Relaxed structures from a DFT study of a Si dangling bond (backed by two Si and one Ge) near the interface of nitrided SiO2 on Si0.75Ge0.25(110) strained to Si

They can include metastable forms and reference structures, such as a clean host or a free molecule. Learned potentials proposed many of the starting structures, and made any amorphous part.

A reaction's end (Ge24H5N8O68Si131, net moment 1 μB), relaxed in HSE06:
236
Lattice="10.8886 0 0 0 11.5491 0 -0.7137 -0.4219 31.6983" pbc="T T T"
Si 1.356 7.778 0.525
Si 2.52 5.645 0.687
Si 7.755 1.769 0.875
Si 7.959 5.503 0.927
Si 2.827 9.538 0.891
Si 6.549 11.334 0.941
Si 6.726 7.498 0.956
Si 7.972 9.456 1.046
Si 1.258 11.349 1.006
Si 2.35 1.889 1.084
Si 1.072 3.856 1.108
Si 6.51 3.694 1.159
Ge 10.799 7.612 2.618
Si 9.315 1.784 2.719
Si 3.777 5.726 2.746
Si 9.315 5.707 2.833
Si 3.792 1.746 2.941
Ge 5.311 7.534 2.87
Si 3.964 9.499 2.906
Si 9.362 9.522 2.916
Si 5.228 11.429 2.887
Si 10.728 11.428 2.9
Ge 5.099 3.748 3.015
Si 10.592 3.761 2.954
Si 7.951 1.81 4.682
Si 2.499 5.679 4.726
Si 1.133 7.57 4.729
Si 1.145 3.762 4.804
Si 6.631 3.756 4.841
Si 7.986 5.687 4.788
Ge 2.52 9.497 4.809
Si 6.59 11.463 4.795
Ge 2.472 1.789 4.893
Si 6.605 7.555 4.872
Ge 7.972 9.506 4.852
Si 1.097 11.414 4.864
Ge 9.283 1.79 6.689
Si 3.89 5.66 6.661
Si 9.325 5.701 6.716
Si 10.684 7.603 6.696
Ge 3.917 1.82 6.84
Si 5.29 3.77 6.763
Ge 10.701 3.763 6.769
Si 5.235 7.585 6.769
Si 3.902 9.511 6.771
Si 9.317 9.497 6.817
Si 5.283 11.412 6.765
Si 10.66 11.398 6.773
Ge 2.525 5.668 8.64
Si 1.142 7.615 8.642
Ge 1.154 -0.116 8.718
Si 7.945 1.802 8.683
Si 1.159 3.716 8.733
Si 6.602 3.722 8.691
Ge 7.959 5.678 8.675
Si 6.569 7.615 8.712
Si 2.543 9.491 8.69
Si 7.964 9.507 8.737
Si 6.615 11.424 8.706
Si 2.524 1.83 8.775
Si 9.307 1.799 10.614
Si -0.185 3.688 10.647
Ge 5.232 3.742 10.643
Si 3.884 5.7 10.6
Si -0.166 7.641 10.617
Si 5.236 7.6 10.643
Si 3.846 9.476 10.647
Si -0.22 -0.114 10.674
Ge 5.225 -0.126 10.675
Si 3.836 1.813 10.708
Ge 9.373 5.672 10.658
Si 9.324 9.517 10.659
Si 7.945 1.799 12.534
Ge 2.486 5.68 12.529
Si 1.171 -0.121 12.576
Si 1.147 3.695 12.576
Si 6.599 3.697 12.589
Ge 7.939 5.67 12.636
Si 1.121 7.641 12.587
Si 6.552 7.606 12.585
Si 2.528 9.52 12.591
Ge 7.966 9.516 12.64
Si 6.584 -0.089 12.658
Si 2.526 1.789 12.658
Ge -0.172 -0.147 14.546
Ge 9.285 1.807 14.501
Si 5.234 3.671 14.482
Si -0.236 3.751 14.462
Ge 3.931 5.661 14.489
Si -0.22 7.603 14.533
Si 5.258 7.652 14.527
Si 3.899 9.563 14.516
Si 5.29 -0.112 14.642
Si 3.866 1.768 14.617
Si 9.34 5.675 14.569
Si 9.313 9.497 14.624
Si 1.108 3.731 16.348
Si 6.533 3.698 16.4
Si 2.496 5.601 16.368
Ge 1.274 7.627 16.402
Si 6.664 7.673 16.413
Si 2.425 1.821 16.507
Ge 7.925 1.791 16.525
Ge 7.907 5.65 16.5
Si 2.584 9.603 16.45
Si 1.11 -0.125 16.556
Si 8.072 9.525 16.631
Si 6.58 -0.195 16.669
Si 3.919 5.647 18.176
Si 5.215 7.572 18.202
Si 5.205 3.721 18.3
Si -0.161 3.787 18.288
Si 9.439 5.715 18.311
Si 3.741 1.789 18.444
Si 9.345 1.881 18.432
Si -0.013 7.522 18.37
Si -0.246 -0.058 18.527
Si 3.798 9.39 18.45
Si 5.068 -0.099 18.552
Si 9.477 9.399 18.595
O 0.943 3.989 19.511
O 6.325 4.01 19.509
O 3.193 5.86 19.637
O 2.736 8.917 19.634
H 8.492 1.939 19.651
O 5.959 7.46 19.661
O 0.717 0.245 19.824
O 9.065 5.94 19.923
N 0.648 7.11 19.976
O 8.623 9.063 19.967
O 5.619 0.411 20.074
N 3.156 1.421 20.103
Si 1.854 8.086 20.736
Si 1.658 1.062 20.843
Si 4.613 1.298 21.039
Si 10.283 6.357 20.951
Si 1.049 3.932 21.133
Si 5.994 4.048 21.102
Si 3.444 5.7 21.23
Si 5.918 7.146 21.239
O 4.949 2.854 21.315
O 0.899 2.359 21.482
N 5.188 5.56 21.515
Si 8.539 8.482 21.485
O 2.511 4.443 21.648
O 1.117 9.254 21.593
O 7.421 7.342 21.721
N -0.218 4.902 21.811
O 7.325 3.575 21.909
N 2.827 7.18 21.892
O 9.831 7.593 21.908
O 2 0.131 22.104
O 5.14 8.311 22.06
O 8.291 9.784 22.384
O 4.677 0.672 22.52
O 8.242 0.928 22.534
Si 1.719 10.234 22.72
Si 7.804 2.445 22.995
Si 3.814 8.144 22.969
O 3.094 9.56 23.241
Si 8.05 11.049 23.334
Si 10.011 4.521 23.372
O 9.174 3.122 23.559
Si 5.518 0.776 23.899
O 6.482 2.124 23.939
O 8.989 5.673 23.859
O 0.686 10.418 23.912
O 6.546 11.068 23.943
O 0.473 4.48 24.277
O 4.245 7.588 24.43
O 9.073 10.88 24.562
O 6.752 6.847 24.736
O 4.426 0.687 25.101
Si -0.33 10.619 25.118
Si 8.158 6.158 25.166
Si 5.329 7.002 25.485
O 0.786 6.813 25.628
Si 0.922 5.18 25.654
O 4.796 5.556 25.908
O 9.043 7.287 25.903
O 0.063 0.391 25.97
O -0.217 9.296 26.048
O 2.389 4.635 26.064
H 7.876 5.021 26.05
Si -0.372 7.718 26.369
Si 4.153 -0.05 26.518
O 5.014 10.159 26.535
O -0.235 4.738 26.699
Si 3.824 4.711 26.844
O 5.536 7.768 26.905
O 2.636 11.052 26.927
O 4.664 3.339 27.069
Si -0.414 0.786 27.461
O 8.99 0.145 27.614
O 4.709 0.861 27.715
O -0.427 2.365 27.717
Si 5.639 9.192 27.652
O 7.166 9.667 27.88
O -0.273 7.469 27.965
Si -0.173 3.914 28.068
Si 4.848 2.331 28.323
O 3.566 5.352 28.313
Si 1.922 10.724 28.36
O 0.64 0.134 28.509
O 1.509 9.184 28.615
Si 8.217 10.661 28.584
O 1.278 4.157 28.708
O 9.624 4.523 29.093
H 6.808 6.56 29.139
H 7.539 6.681 29.055
O 4.826 9.221 29.082
O 6.2 2.295 29.209
Si 0.7 7.886 29.18
O 3.641 2.732 29.299
Si 2.319 5.219 29.349
O 9.353 9.739 29.262
O 1.746 6.708 29.477
O 2.98 11.04 29.56
O 7.442 0 29.686
O 8.601 2.386 30.006
Si 7.258 1.528 30.195
Si 4.019 10 30.27
Si 9.146 3.828 30.468
H 2.697 0.985 30.731
N -0.09 8.039 30.719
Si 9.689 9.352 30.787
Si 3.427 3.109 30.853
N 2.649 4.656 30.936
O 8.103 4.791 31.236
O 4.992 10.877 31.21
O 3.148 9.058 31.271
N 2.611 1.74 31.404
O -0.496 3.49 31.409
O 4.87 3.338 31.516
O 8.307 8.943 31.485
O -0.549 10.667 31.485

A reaction's end (Ge24H5N8O68Si131, net moment 1 μB), relaxed in HSE06:
236
Lattice="10.8886 0 0 0 11.5491 0 -0.7137 -0.4219 31.6983" pbc="T T T"
H 4.074 7.139 0.278
Si 3.015 6.117 0.51
Si 1.306 7.812 0.54
Si 7.732 1.788 0.884
Si 7.976 5.539 0.946
Si 6.741 7.531 0.94
Si 2.788 9.571 0.92
Si 6.546 11.342 0.942
Si 1.238 11.383 1.016
Si 2.37 1.9 1.075
Si 7.998 9.488 1.073
Si 6.514 3.73 1.158
Si 1.115 3.872 1.158
Ge 10.772 7.619 2.621
Si 9.292 1.795 2.728
Si 3.767 5.691 2.762
Si 3.792 1.748 2.946
Si 9.311 5.705 2.856
Ge 5.31 7.522 2.878
Si 3.96 9.491 2.911
Si 9.364 9.543 2.942
Si 5.221 11.425 2.888
Si 10.716 11.451 2.91
Ge 5.114 3.742 3.023
Si 10.583 3.765 2.965
Si 7.941 1.815 4.699
Si 2.478 5.677 4.729
Si 1.125 7.577 4.723
Si 1.133 3.758 4.815
Si 7.982 5.691 4.807
Ge 2.515 9.502 4.811
Si 6.579 11.47 4.803
Ge 2.473 1.796 4.9
Si 6.627 3.761 4.86
Si 6.608 7.566 4.87
Ge 7.967 9.521 4.87
Si 1.097 11.423 4.867
Ge 9.279 1.79 6.7
Si 3.883 5.665 6.658
Si 9.325 5.704 6.728
Si 10.682 7.608 6.696
Ge 3.913 1.823 6.848
Si 5.282 3.774 6.774
Ge 10.694 3.763 6.78
Si 5.232 7.589 6.765
Si 3.896 9.514 6.774
Si 9.317 9.503 6.827
Si 5.276 11.416 6.772
Si 10.661 11.403 6.779
Ge 2.522 5.672 8.641
Si 1.14 7.619 8.644
Ge 1.154 -0.113 8.724
Si 7.94 1.804 8.69
Si 1.157 3.72 8.739
Si 6.599 3.726 8.698
Ge 7.957 5.682 8.683
Si 6.565 7.618 8.711
Si 2.541 9.493 8.695
Si 7.961 9.51 8.743
Si 6.611 11.426 8.711
Si 2.521 1.834 8.783
Si 9.305 1.802 10.618
Ge 5.23 3.745 10.649
Si 3.882 5.704 10.601
Si -0.167 7.644 10.62
Si 5.235 7.603 10.645
Si -0.222 -0.111 10.678
Ge 5.224 -0.123 10.681
Si 3.836 1.815 10.713
Si -0.187 3.692 10.652
Ge 9.372 5.676 10.664
Si 3.845 9.478 10.651
Si 9.322 9.52 10.664
Si 7.945 1.802 12.539
Ge 2.486 5.682 12.531
Si 1.171 -0.119 12.578
Si 1.148 3.697 12.579
Si 6.6 3.7 12.593
Ge 7.939 5.673 12.64
Si 1.121 7.643 12.588
Si 6.551 7.608 12.586
Si 2.529 9.522 12.595
Ge 7.965 9.518 12.645
Si 6.585 -0.086 12.662
Si 2.526 1.791 12.662
Ge -0.171 -0.145 14.548
Ge 9.286 1.808 14.504
Si 5.234 3.673 14.485
Si -0.234 3.753 14.465
Ge 3.932 5.662 14.491
Si -0.218 7.605 14.534
Si 5.26 7.654 14.53
Si 3.901 9.566 14.518
Si 5.292 -0.111 14.646
Si 3.867 1.77 14.62
Si 9.343 5.677 14.571
Si 9.315 9.499 14.626
Si 1.111 3.732 16.348
Si 6.535 3.699 16.401
Si 2.499 5.602 16.37
Ge 1.278 7.628 16.401
Si 6.668 7.673 16.414
Si 2.428 1.822 16.51
Ge 7.927 1.792 16.528
Ge 7.91 5.651 16.5
Si 2.587 9.605 16.451
Si 1.112 -0.123 16.557
Si 8.075 9.526 16.632
Si 6.583 -0.194 16.673
Si 3.922 5.649 18.178
Si 5.219 7.572 18.203
Si 5.209 3.723 18.3
Si -0.157 3.786 18.289
Si 9.444 5.716 18.308
Si 3.747 1.791 18.446
Si 9.348 1.882 18.434
Si -0.007 7.523 18.369
Si 3.803 9.39 18.449
Si -0.244 -0.057 18.527
Si 5.072 -0.099 18.557
Si 9.482 9.398 18.593
O 0.95 3.986 19.508
O 6.329 4.011 19.509
O 3.198 5.861 19.64
O 2.746 8.912 19.634
H 8.496 1.94 19.653
O 5.956 7.463 19.666
O 0.722 0.245 19.822
O 9.068 5.945 19.92
N 0.654 7.109 19.974
O 8.625 9.059 19.964
O 5.62 0.407 20.081
N 3.16 1.426 20.104
Si 1.863 8.082 20.735
Si 1.663 1.063 20.84
Si 10.287 6.358 20.946
Si 4.615 1.298 21.044
Si 1.053 3.93 21.13
Si 5.999 4.047 21.102
Si 3.449 5.698 21.233
Si 5.921 7.144 21.243
O 4.955 2.854 21.317
O 0.902 2.358 21.482
N 5.193 5.558 21.517
Si 8.541 8.478 21.481
O 2.514 4.442 21.649
O 1.125 9.253 21.587
O 7.427 7.335 21.718
N -0.218 4.9 21.802
O 7.332 3.574 21.905
N 2.834 7.179 21.896
O 9.835 7.593 21.905
O 2.013 0.13 22.097
O 5.149 8.306 22.073
O 8.286 9.78 22.377
O 4.678 0.679 22.529
O 8.244 0.923 22.527
Si 1.728 10.233 22.711
Si 7.811 2.442 22.989
Si 3.82 8.141 22.977
O 3.099 9.559 23.242
Si 8.05 11.044 23.328
Si 10.011 4.518 23.362
O 9.183 3.114 23.552
Si 5.526 0.78 23.904
O 6.493 2.125 23.939
O 8.984 5.665 23.852
O 0.686 10.424 23.893
O 6.549 11.068 23.943
O 0.478 4.479 24.259
O 4.248 7.594 24.443
O 9.075 10.869 24.553
O 6.754 6.85 24.742
O 4.449 0.695 25.118
Si -0.325 10.613 25.101
Si 8.163 6.158 25.161
Si 5.332 6.999 25.494
Si 0.927 5.163 25.642
O 0.799 6.797 25.635
O 4.798 5.547 25.899
O 9.055 7.288 25.885
O 0.066 0.386 25.953
O 2.395 4.602 26.036
O -0.196 9.289 26.027
H 7.882 5.025 26.052
Si -0.362 7.716 26.358
Si 4.184 -0.037 26.539
O 4.988 10.135 26.542
O -0.246 4.719 26.672
Si 3.829 4.685 26.823
O 5.546 7.753 26.926
O 2.654 11.111 26.948
O 4.692 3.328 27.067
Si -0.435 0.768 27.439
O 8.973 0.113 27.569
O 4.811 0.851 27.726
O -0.5 2.345 27.7
Si 5.611 9.181 27.672
O 7.123 9.682 27.936
Si -0.205 3.888 28.038
O -0.279 7.489 27.956
Si 4.922 2.333 28.328
O 3.54 5.325 28.283
Si 1.92 10.737 28.359
O 0.62 0.128 28.495
O 1.268 4.084 28.645
O 1.528 9.184 28.609
Si 8.207 10.674 28.589
O 9.626 4.527 29.081
O 4.776 9.204 29.089
O 6.293 2.354 29.203
Si 0.701 7.887 29.171
O 3.702 2.691 29.304
Si 2.278 5.166 29.293
O 9.347 9.751 29.256
O 1.705 6.66 29.439
O 2.975 11.065 29.559
O 7.504 0.061 29.698
Si 7.321 1.58 30.229
O 8.696 2.425 30.174
Si 3.992 10.009 30.279
Si 9.206 3.917 30.514
H 2.719 0.953 30.734
N -0.087 8.065 30.708
Si 3.429 3.092 30.844
Si 9.695 9.379 30.78
N 2.583 4.588 30.874
O 8.125 4.866 31.244
O 5.005 10.856 31.203
O 3.085 9.115 31.283
N 2.649 1.709 31.407
H 5.25 7.213 31.375
O 4.846 3.401 31.535
O -0.383 3.761 31.454
O 8.322 8.975 31.499
O -0.541 10.697 31.473
